Relaxed crystal structures

Mn4Fe8GeSi3 (R-3m), relaxed in r2SCAN:
{"group": "R-3m", "cell": {"a": 3.95, "c": 38.967}, "sites": [["Mn", "6c", 0, 0, 0.1255], ["Mn", "6c", 0, 0, 0.3759], ["Fe", "6c", 0, 0, 0.0648], ["Fe", "6c", 0, 0, 0.1868], ["Fe", "6c", 0, 0, 0.3125], ["Fe", "6c", 0, 0, 0.4374], ["Ge", "3a", 0, 0, 0], ["Si", "3b", 0, 0, 0.5], ["Si", "6c", 0, 0, 0.2495]]}

Zn3Mn4GeN8 (R3m), relaxed in r2SCAN:
{"group": "R3m", "cell": {"a": 6.381, "c": 15.286}, "sites": [["Ge", "3a", 0, 0, 0], ["Zn", "9b", 0.5017, 0.4983, 0.4945], ["Mn", "3a", 0, 0, 0.4865], ["Mn", "9b", 0.4973, 0.5027, -0.0073], ["N", "3a", 0, 0, 0.1179], ["N", "3a", 0, 0, 0.6067], ["N", "9b", 0.487, 0.513, 0.1169], ["N", "9b", 0.4911, 0.5089, 0.625]]}

Zn3Mn3GeReN8 (R3m), relaxed in r2SCAN:
{"group": "R3m", "cell": {"a": 6.472, "c": 15.77}, "sites": [["Ge", "3a", 0, 0, 0], ["Zn", "9b", 0.5067, 0.4933, 0.5004], ["Re", "3a", 0, 0, 0.4962], ["Mn", "9b", 0.4935, 0.5065, -0.0057], ["N", "3a", 0, 0, 0.1166], ["N", "3a", 0, 0, 0.6149], ["N", "9b", 0.4875, 0.5125, 0.1247], ["N", "9b", 0.4893, 0.5107, 0.6261]]}

Zn6Mn5Ge3N14 (P3), relaxed in r2SCAN:
{"group": "P3", "cell": {"a": 8.415, "c": 5.173}, "sites": [["Mn", "1a", 0, 0, 0], ["Zn", "3d", 0.2807, 0.4277, 0.0241], ["Ge", "3d", 0.4339, 0.1457, 0.0296], ["Mn", "1b", "1/3", "2/3", 0.5336], ["Mn", "3d", 0.0454, 0.2344, 0.52], ["Zn", "3d", 0.6167, 0.0909, 0.5298], ["N", "1a", 0, 0, 0.393], ["N", "3d", 0.2706, 0.4392, 0.4198], ["N", "3d", 0.4188, 0.1364, 0.3889], ["N", "1b", "1/3", "2/3", 0.8687], ["N", "3d", 0.029, 0.2426, 0.8886], ["N", "3d", 0.6227, 0.106, 0.9213]]}

Zn6Mn5Ge3N14 (R3), relaxed in r2SCAN:
{"group": "R3", "cell": {"a": 8.394, "c": 15.67}, "sites": [["Mn", "3a", 0, 0, 0], ["Zn", "9b", 0.2809, 0.4254, -0.0068], ["Ge", "9b", 0.4241, 0.1387, -0.0037], ["Mn", "3a", 0, 0, 0.4921], ["Zn", "9b", 0.2876, 0.4288, 0.4967], ["Mn", "9b", 0.425, 0.1415, 0.495], ["N", "3a", 0, 0, 0.1253], ["N", "9b", 0.2694, 0.4295, 0.1231], ["N", "9b", 0.4196, 0.1333, 0.1147], ["N", "3a", 0, 0, 0.6285], ["N", "9b", 0.2716, 0.4254, 0.6237], ["N", "9b", 0.4129, 0.1352, 0.616]]}

Zn6Mn5Ge3N14 (P1), relaxed in r2SCAN:
{"group": "P1", "cell": {"a": 5.257, "b": 8.334, "c": 8.334, "alpha": 119.8, "beta": 90.76, "gamma": 90.17}, "sites": [["Zn", "1a", 0, 0, 0], ["Zn", "1a", 0.0024, 0.7049, 0.1322], ["Zn", "1a", 0.0224, 0.5753, 0.7077], ["Zn", "1a", 0.4961, 0.6648, 0.3338], ["Zn", "1a", 0.4993, 0.2359, 0.0367], ["Zn", "1a", 0.5122, 0.3756, 0.4706], ["Mn", "1a", 0.4979, 0.935, 0.1731], ["Mn", "1a", 0.5018, 0.0881, 0.6082], ["Mn", "1a", 0.5043, 0.5336, 0.8971], ["Mn", "1a", 0.5044, 0.8016, 0.771], ["Mn", "1a", 0.9963, 0.4256, 0.2785], ["Ge", "1a", 0.9883, 0.8519, 0.5712], ["Ge", "1a", 0.9899, 0.2917, 0.854], ["Ge", "1a", 0.9963, 0.1365, 0.4138], ["N", "1a", 0.096, 0.0947, 0.6131], ["N", "1a", 0.1103, 0.6591, 0.3433], ["N", "1a", 0.1119, 0.2566, 0.0482], ["N", "1a", 0.1213, 0.3638, 0.4482], ["N", "1a", 0.1387, 0.8266, 0.7557], ["N", "1a", 0.1399, 0.5068, 0.8949], ["N", "1a", 0.1427, 0.9545, 0.2019], ["N", "1a", 0.6092, 0.7162, 0.1282], ["N", "1a", 0.6154, 0.9917, 0.0055], ["N", "1a", 0.6392, 0.298, 0.8502], ["N", "1a", 0.6404, 0.8489, 0.5772], ["N", "1a", 0.6435, 0.1208, 0.3976], ["N", "1a", 0.6466, 0.5716, 0.7175], ["N", "1a", 0.6721, 0.4261, 0.2782]]}

Zn6Mn5Ge2SiN14 (P1), relaxed in r2SCAN:
{"group": "P1", "cell": {"a": 8.377, "b": 8.375, "c": 5.151, "alpha": 89.99, "beta": 89.96, "gamma": 120.1}, "sites": [["Mn", "1a", 0, 0, 0], ["Mn", "1a", 0.33, 0.6671, 0.5381], ["Mn", "1a", 0.0407, 0.2354, 0.5225], ["Mn", "1a", 0.7624, 0.8136, 0.5234], ["Mn", "1a", 0.1905, 0.9607, 0.5243], ["Zn", "1a", 0.277, 0.424, 0.0257], ["Zn", "1a", 0.568, 0.8584, 0.0273], ["Zn", "1a", 0.1479, 0.7259, 0.0285], ["Zn", "1a", 0.6096, 0.0945, 0.5344], ["Zn", "1a", 0.9073, 0.5299, 0.5334], ["Zn", "1a", 0.4701, 0.3799, 0.5331], ["Si", "1a", 0.4309, 0.1482, 0.0329], ["Ge", "1a", 0.8476, 0.2899, 0.0325], ["Ge", "1a", 0.7058, 0.5653, 0.0321], ["N", "1a", -0.0033, 0.0022, 0.3962], ["N", "1a", 0.3301, 0.6648, 0.8742], ["N", "1a", 0.2667, 0.4378, 0.4229], ["N", "1a", 0.5591, 0.8352, 0.4253], ["N", "1a", 0.1668, 0.7307, 0.4244], ["N", "1a", 0.4187, 0.1403, 0.371], ["N", "1a", 0.8603, 0.2842, 0.3938], ["N", "1a", 0.7133, 0.5834, 0.393], ["N", "1a", 0.0208, 0.2415, 0.8876], ["N", "1a", 0.7517, 0.7873, 0.8898], ["N", "1a", 0.2233, 0.9826, 0.9013], ["N", "1a", 0.6109, 0.1118, 0.9288], ["N", "1a", 0.8924, 0.5212, 0.9259], ["N", "1a", 0.4788, 0.3682, 0.9273]]}

Zn6Mn5Ge3N14 (P3), relaxed in r2SCAN:
{"group": "P3", "cell": {"a": 8.377, "c": 5.269}, "sites": [["Mn", "1a", 0, 0, 0], ["Zn", "3d", 0.2821, 0.4307, -0.0067], ["Ge", "3d", 0.4317, 0.1505, 0.0009], ["Mn", "1b", "1/3", "2/3", 0.4972], ["Zn", "3d", 0.0489, 0.2403, 0.4942], ["Mn", "3d", 0.6153, 0.0894, 0.4861], ["N", "1a", 0, 0, 0.3238], ["N", "3d", 0.2935, 0.4476, 0.3777], ["N", "3d", 0.4295, 0.1458, 0.3515], ["N", "1b", "1/3", "2/3", 0.8328], ["N", "3d", 0.0235, 0.2178, 0.8801], ["N", "3d", 0.616, 0.1041, 0.8809]]}
